Relaxed surfaces of La3ZrO (Pm-3m)

Miller indices refer to the conventional cell with roughly a = 5.1 Å. A slab's termination, or an adsorbate's site, needn't be the most stable one. Unless it was free, the lattice is the bulk crystal's, which may come from another functional.

A (100) slab with La2O beyond the crystal's formula (La8O3Zr2), relaxed in r2SCAN+rVV10:
13
Lattice="5.0654 0 0 0 5.0654 0 0 0 25.7708" pbc="T T F"
O 2.533 2.533 7.731
La 2.533 0 7.804
La 0 2.533 7.804
Zr 0 0 10.275
La 2.533 2.533 10.33
La 2.533 0 12.885
La 0 2.533 12.885
O 2.533 2.533 12.885
La 2.533 2.533 15.441
Zr 0 0 15.496
La 2.533 0 17.966
La 0 2.533 17.966
O 2.533 2.533 18.04

A (100) slab with La4 beyond the crystal's formula (La16O4Zr4), relaxed in r2SCAN+rVV10:
24
Lattice="5.0654 0 0 0 10.1308 0 0 0 25.7708" pbc="T T F"
O 2.533 7.598 7.712
La 2.533 5.181 7.788
La 2.533 10.015 7.788
La 0 2.533 7.913
La 0 7.598 7.877
Zr 0 0.03 10.229
Zr 0 5.035 10.229
La 2.533 2.533 10.328
La 2.533 7.598 10.359
La 2.533 0 12.885
La 0 2.533 12.859
O 2.533 2.533 12.875
La 2.533 5.065 12.885
La 0 7.598 12.912
O 2.533 7.598 12.896
La 2.533 2.533 15.412
La 2.533 7.598 15.442
Zr 0 5.096 15.542
Zr 0 10.101 15.542
La 0 2.533 17.894
La 0 7.598 17.858
La 2.533 0.116 17.982
La 2.533 4.95 17.982
O 2.533 2.533 18.058

A (100) slab with La5Zr beyond the crystal's formula (La8OZr2), relaxed in r2SCAN+rVV10:
11
Lattice="5.0654 0 0 0 5.0654 0 0 0 25.7708" pbc="T T F"
La 2.533 0 7.865
La 0 2.533 7.865
Zr 0 0 10.21
La 2.533 2.533 10.342
La 2.533 0 12.885
La 0 2.533 12.885
O 2.533 2.533 12.885
La 2.533 2.533 15.429
Zr 0 0 15.561
La 2.533 0 17.906
La 0 2.533 17.906
